Relaxed structures from a DFT study of SiHN(C(CH3)(NCH3))(CH3) adsorbed on Ru(0001)

They can include metastable forms and reference structures, such as a clean host or a free molecule. Learned potentials proposed many of the starting structures, and made any amorphous part.

A slab (C4H10N2Ru64Si), relaxed in rev-vdW-DF2 with the first 32 atoms held:
81
Lattice="10.8425 0 0 -5.4212 9.3898 0 0 0 25" pbc="T T F"
Ru 0 1.565 6
Ru 2.711 1.565 6
Ru 5.421 1.565 6
Ru 8.132 1.565 6
Ru -1.355 3.912 6
Ru 1.355 3.912 6
Ru 4.066 3.912 6
Ru 6.777 3.912 6
Ru -2.711 6.26 6
Ru 0 6.26 6
Ru 2.711 6.26 6
Ru 5.421 6.26 6
Ru -4.066 8.607 6
Ru -1.355 8.607 6
Ru 1.355 8.607 6
Ru 4.066 8.607 6
Ru 1.355 0.783 8.138
Ru 4.066 0.783 8.138
Ru 6.777 0.783 8.138
Ru 9.487 0.783 8.138
Ru 0 3.13 8.138
Ru 2.711 3.13 8.138
Ru 5.421 3.13 8.138
Ru 8.132 3.13 8.138
Ru -1.355 5.477 8.138
Ru 1.355 5.477 8.138
Ru 4.066 5.477 8.138
Ru 6.777 5.477 8.138
Ru -2.711 7.825 8.138
Ru 0 7.825 8.138
Ru 2.711 7.825 8.138
Ru 5.421 7.825 8.138
Ru 8.141 1.556 10.243
Ru 0.004 1.56 10.277
Ru 2.717 1.566 10.269
Ru 5.435 1.56 10.266
Ru -1.355 3.91 10.269
Ru 1.359 3.913 10.277
Ru 4.07 3.907 10.27
Ru 6.786 3.911 10.259
Ru -2.711 6.256 10.252
Ru 0.016 6.262 10.251
Ru 2.721 6.251 10.274
Ru 5.421 6.257 10.275
Ru -4.058 8.607 10.27
Ru -1.345 8.6 10.27
Ru 1.363 8.601 10.266
Ru 4.075 8.598 10.279
Ru 1.374 0.764 12.324
Ru 4.076 0.78 12.332
Ru 6.784 0.783 12.334
Ru 9.481 0.751 12.323
Ru 2.748 3.102 12.322
Ru 5.43 3.128 12.334
Ru 4.1 5.464 12.323
Ru 6.766 5.479 12.337
Ru -1.358 5.559 12.35
Ru -2.709 7.824 12.331
Ru -0.009 7.842 12.327
Ru 2.724 7.84 12.325
Ru 5.433 7.823 12.331
Ru 0.042 3.107 12.385
Ru 8.093 3.086 12.381
Ru 1.362 5.462 12.4
Si -1.705 4.171 14.199
N 1.371 5.234 14.516
N 0.013 3.318 14.6
H 2.022 7.219 14.673
H 9.837 1.494 14.809
C 0.932 4.201 15.189
C 2.104 6.279 15.243
H 0.7 1.423 15.312
C -0.208 2.047 15.328
H 3.176 6.029 15.324
H -2.142 4.367 15.634
H 1.679 6.463 16.241
H -0.537 2.221 16.365
C 1.361 3.918 16.603
H 1.731 2.885 16.677
H 2.166 4.581 16.926
H 0.517 4.015 17.304

A slab (C4H10N2Ru64Si), relaxed in rev-vdW-DF2 with the first 32 atoms held:
81
Lattice="10.8425 0 0 -5.4212 9.3898 0 0 0 25" pbc="T T F"
Ru 0 1.565 6
Ru 2.711 1.565 6
Ru 5.421 1.565 6
Ru 8.132 1.565 6
Ru -1.355 3.912 6
Ru 1.355 3.912 6
Ru 4.066 3.912 6
Ru 6.777 3.912 6
Ru -2.711 6.26 6
Ru 0 6.26 6
Ru 2.711 6.26 6
Ru 5.421 6.26 6
Ru -4.066 8.607 6
Ru -1.355 8.607 6
Ru 1.355 8.607 6
Ru 4.066 8.607 6
Ru 1.355 0.783 8.138
Ru 4.066 0.783 8.138
Ru 6.777 0.783 8.138
Ru 9.487 0.783 8.138
Ru 0 3.13 8.138
Ru 2.711 3.13 8.138
Ru 5.421 3.13 8.138
Ru 8.132 3.13 8.138
Ru -1.355 5.477 8.138
Ru 1.355 5.477 8.138
Ru 4.066 5.477 8.138
Ru 6.777 5.477 8.138
Ru -2.711 7.825 8.138
Ru 0 7.825 8.138
Ru 2.711 7.825 8.138
Ru 5.421 7.825 8.138
Ru 2.714 1.563 10.248
Ru 4.077 8.611 10.242
Ru 0.011 1.563 10.276
Ru 5.416 1.56 10.28
Ru 8.148 1.562 10.27
Ru -1.355 3.905 10.273
Ru 1.354 3.905 10.276
Ru 4.09 3.904 10.272
Ru 6.782 3.915 10.272
Ru -2.704 6.259 10.275
Ru 0.015 6.251 10.255
Ru 2.716 6.25 10.255
Ru 5.431 6.257 10.262
Ru -4.048 8.611 10.27
Ru -1.364 8.621 10.258
Ru 1.361 8.594 10.259
Ru 1.343 0.763 12.332
Ru 6.797 0.786 12.344
Ru 9.532 0.783 12.325
Ru -0.016 3.128 12.33
Ru 8.146 3.146 12.326
Ru 2.677 3.153 12.3
Ru -1.352 5.47 12.333
Ru 1.357 5.464 12.326
Ru 4.074 5.509 12.321
Ru 6.774 5.484 12.33
Ru -2.712 7.817 12.338
Ru 5.419 7.826 12.33
Ru 5.426 3.114 12.4
Ru -0.062 7.768 12.352
Ru 2.789 7.795 12.363
Ru 4.097 0.811 12.517
N 4.586 2.149 14.137
Si 1.375 8.171 14.205
N 6.394 0.583 14.452
C 4.959 0.843 14.493
H 3.276 3.765 14.538
C 3.676 2.867 15.046
H 8.244 1.14 15.293
H 7.029 2.447 15.255
C 7.177 1.369 15.428
H 2.834 2.25 15.389
H 3.133 0.183 15.474
C 4.221 0.141 15.615
H 1.536 7.665 15.618
H -0.919 8.469 15.627
H 4.254 3.22 15.92
H 6.878 1.109 16.459
H 4.469 0.578 16.6

A slab (C4H10N2Ru64Si), relaxed in rev-vdW-DF2 with the first 32 atoms held:
81
Lattice="10.8425 0 0 -5.4212 9.3898 0 0 0 25" pbc="T T F"
Ru 0 1.565 6
Ru 2.711 1.565 6
Ru 5.421 1.565 6
Ru 8.132 1.565 6
Ru -1.355 3.912 6
Ru 1.355 3.912 6
Ru 4.066 3.912 6
Ru 6.777 3.912 6
Ru -2.711 6.26 6
Ru 0 6.26 6
Ru 2.711 6.26 6
Ru 5.421 6.26 6
Ru -4.066 8.607 6
Ru -1.355 8.607 6
Ru 1.355 8.607 6
Ru 4.066 8.607 6
Ru 1.355 0.783 8.138
Ru 4.066 0.783 8.138
Ru 6.777 0.783 8.138
Ru 9.487 0.783 8.138
Ru 0 3.13 8.138
Ru 2.711 3.13 8.138
Ru 5.421 3.13 8.138
Ru 8.132 3.13 8.138
Ru -1.355 5.477 8.138
Ru 1.355 5.477 8.138
Ru 4.066 5.477 8.138
Ru 6.777 5.477 8.138
Ru -2.711 7.825 8.138
Ru 0 7.825 8.138
Ru 2.711 7.825 8.138
Ru 5.421 7.825 8.138
Ru 2.73 1.544 10.231
Ru 5.446 6.255 10.232
Ru 0.004 1.563 10.27
Ru 5.424 1.567 10.283
Ru 8.132 1.563 10.267
Ru -1.357 3.91 10.273
Ru 1.357 3.928 10.271
Ru 4.063 3.916 10.253
Ru 6.774 3.908 10.284
Ru 0.017 6.243 10.284
Ru -2.694 6.257 10.28
Ru 2.703 6.253 10.271
Ru -4.06 8.603 10.255
Ru -1.346 8.597 10.283
Ru 1.358 8.608 10.275
Ru 4.071 8.606 10.271
Ru 1.363 0.776 12.327
Ru 4.059 0.75 12.329
Ru 6.781 0.775 12.337
Ru 9.483 0.787 12.33
Ru 2.587 3.015 12.319
Ru -0.015 3.117 12.334
Ru 8.138 3.129 12.338
Ru -1.375 5.449 12.329
Ru 6.811 5.5 12.329
Ru 4.102 5.637 12.331
Ru -2.724 7.833 12.323
Ru 0.005 7.831 12.329
Ru 5.429 7.821 12.326
Ru 2.727 7.853 12.33
Ru 5.451 3.104 12.448
Ru 1.399 5.458 12.513
Si 3.837 4.058 13.958
H 5.321 3.179 14.217
H 0.352 7.404 14.489
N 1.331 5.554 14.725
H -0.725 6.076 15.018
C 0.289 6.499 15.135
N 3.076 4.174 15.551
C 1.911 4.883 15.71
H 0.421 6.877 16.16
H 4.622 3.01 16.339
C 3.645 3.397 16.658
H 3.015 2.532 16.916
H 0.209 4.976 17.038
C 1.293 4.84 17.09
H 1.482 3.872 17.565
H 3.802 4.017 17.552
H 1.71 5.62 17.748

A slab (C4H10N2Ru64Si), relaxed in rev-vdW-DF2 with the first 32 atoms held:
81
Lattice="10.8425 0 0 -5.4212 9.3898 0 0 0 25" pbc="T T F"
Ru 0 1.565 6
Ru 2.711 1.565 6
Ru 5.421 1.565 6
Ru 8.132 1.565 6
Ru -1.355 3.912 6
Ru 1.355 3.912 6
Ru 4.066 3.912 6
Ru 6.777 3.912 6
Ru -2.711 6.26 6
Ru 0 6.26 6
Ru 2.711 6.26 6
Ru 5.421 6.26 6
Ru -4.066 8.607 6
Ru -1.355 8.607 6
Ru 1.355 8.607 6
Ru 4.066 8.607 6
Ru 1.355 0.783 8.138
Ru 4.066 0.783 8.138
Ru 6.777 0.783 8.138
Ru 9.487 0.783 8.138
Ru 0 3.13 8.138
Ru 2.711 3.13 8.138
Ru 5.421 3.13 8.138
Ru 8.132 3.13 8.138
Ru -1.355 5.477 8.138
Ru 1.355 5.477 8.138
Ru 4.066 5.477 8.138
Ru 6.777 5.477 8.138
Ru -2.711 7.825 8.138
Ru 0 7.825 8.138
Ru 2.711 7.825 8.138
Ru 5.421 7.825 8.138
Ru 1.356 3.909 10.246
Ru 4.089 3.914 10.234
Ru 5.447 6.281 10.24
Ru 2.719 1.549 10.257
Ru 0.008 1.556 10.268
Ru 5.426 1.562 10.271
Ru 8.139 1.56 10.27
Ru -1.365 3.925 10.254
Ru 6.784 3.903 10.267
Ru -2.699 6.258 10.278
Ru 0.002 6.263 10.27
Ru 2.719 6.257 10.274
Ru -4.057 8.623 10.286
Ru -1.352 8.604 10.281
Ru 1.365 8.59 10.266
Ru 4.075 8.589 10.277
Ru 9.442 0.726 12.325
Ru 4.095 0.767 12.329
Ru 6.775 0.768 12.335
Ru -0.018 3.078 12.332
Ru 2.736 3.144 12.314
Ru 5.442 3.128 12.326
Ru 8.116 3.128 12.325
Ru -1.38 5.491 12.328
Ru 4.147 5.461 12.347
Ru 6.78 5.471 12.327
Ru -2.709 7.825 12.334
Ru -0.016 7.837 12.34
Ru 5.436 7.831 12.34
Ru 1.345 0.877 12.434
Ru 1.294 5.427 12.4
Ru 2.695 7.856 12.402
N 0.909 2.385 14.069
Si 2.896 6.046 14.211
C 2.031 3.296 14.312
N 1.61 4.731 14.458
H -0.58 1.131 14.874
H -0.406 4.559 15.127
C 0.254 1.753 15.231
H 3.272 1.818 15.292
C 2.976 2.87 15.424
H 3.89 3.481 15.397
C 0.546 5.019 15.441
H 0.389 6.105 15.492
H 2.961 6.679 15.575
H 0.959 1.104 15.776
H -0.148 2.506 15.928
H 2.514 2.979 16.423
H 0.831 4.65 16.441

A slab (C4H10N2Ru64Si), relaxed in rev-vdW-DF2 with the first 32 atoms held:
81
Lattice="10.8425 0 0 -5.4212 9.3898 0 0 0 25" pbc="T T F"
Ru 0 1.565 6
Ru 2.711 1.565 6
Ru 5.421 1.565 6
Ru 8.132 1.565 6
Ru -1.355 3.912 6
Ru 1.355 3.912 6
Ru 4.066 3.912 6
Ru 6.777 3.912 6
Ru -2.711 6.26 6
Ru 0 6.26 6
Ru 2.711 6.26 6
Ru 5.421 6.26 6
Ru -4.066 8.607 6
Ru -1.355 8.607 6
Ru 1.355 8.607 6
Ru 4.066 8.607 6
Ru 1.355 0.783 8.138
Ru 4.066 0.783 8.138
Ru 6.777 0.783 8.138
Ru 9.487 0.783 8.138
Ru 0 3.13 8.138
Ru 2.711 3.13 8.138
Ru 5.421 3.13 8.138
Ru 8.132 3.13 8.138
Ru -1.355 5.477 8.138
Ru 1.355 5.477 8.138
Ru 4.066 5.477 8.138
Ru 6.777 5.477 8.138
Ru -2.711 7.825 8.138
Ru 0 7.825 8.138
Ru 2.711 7.825 8.138
Ru 5.421 7.825 8.138
Ru 8.127 1.577 10.24
Ru 4.074 8.576 10.218
Ru 0.008 1.581 10.268
Ru 2.703 1.567 10.276
Ru 5.437 1.566 10.269
Ru -1.352 3.906 10.268
Ru 1.366 3.9 10.261
Ru 4.077 3.904 10.282
Ru 6.796 3.906 10.294
Ru 5.434 6.248 10.276
Ru -2.706 6.267 10.257
Ru 0.004 6.263 10.26
Ru 2.723 6.254 10.265
Ru -4.064 8.613 10.276
Ru -1.351 8.607 10.261
Ru 1.364 8.607 10.269
Ru 9.467 0.708 12.29
Ru 4.062 0.779 12.332
Ru 6.763 0.761 12.328
Ru 2.73 3.121 12.342
Ru 5.402 3.117 12.336
Ru -1.302 5.499 12.338
Ru 1.41 5.506 12.305
Ru 4.082 5.48 12.331
Ru 6.756 5.488 12.321
Ru -2.714 7.85 12.325
Ru 2.721 7.826 12.315
Ru 5.43 7.812 12.322
Ru 0.005 7.852 12.317
Ru 1.38 0.782 12.361
Ru 8.096 3.131 12.558
Ru 0.016 3.228 12.552
N -0.818 4.493 14.087
Si -0.66 1.674 14.238
C -2.14 4.039 14.445
N 8.618 2.651 14.646
H 0.986 5.325 14.8
H -2.813 5.991 15.047
C -0.002 5.032 15.19
H 7.533 0.996 15.315
H 6.815 4.717 15.274
C 7.887 4.942 15.343
H 6.617 2.52 15.371
C 7.606 2.071 15.537
H -0.137 1.376 15.619
H -0.477 5.923 15.631
H 0.147 4.262 15.969
H -2.645 4.822 16.398
H 7.908 2.207 16.59
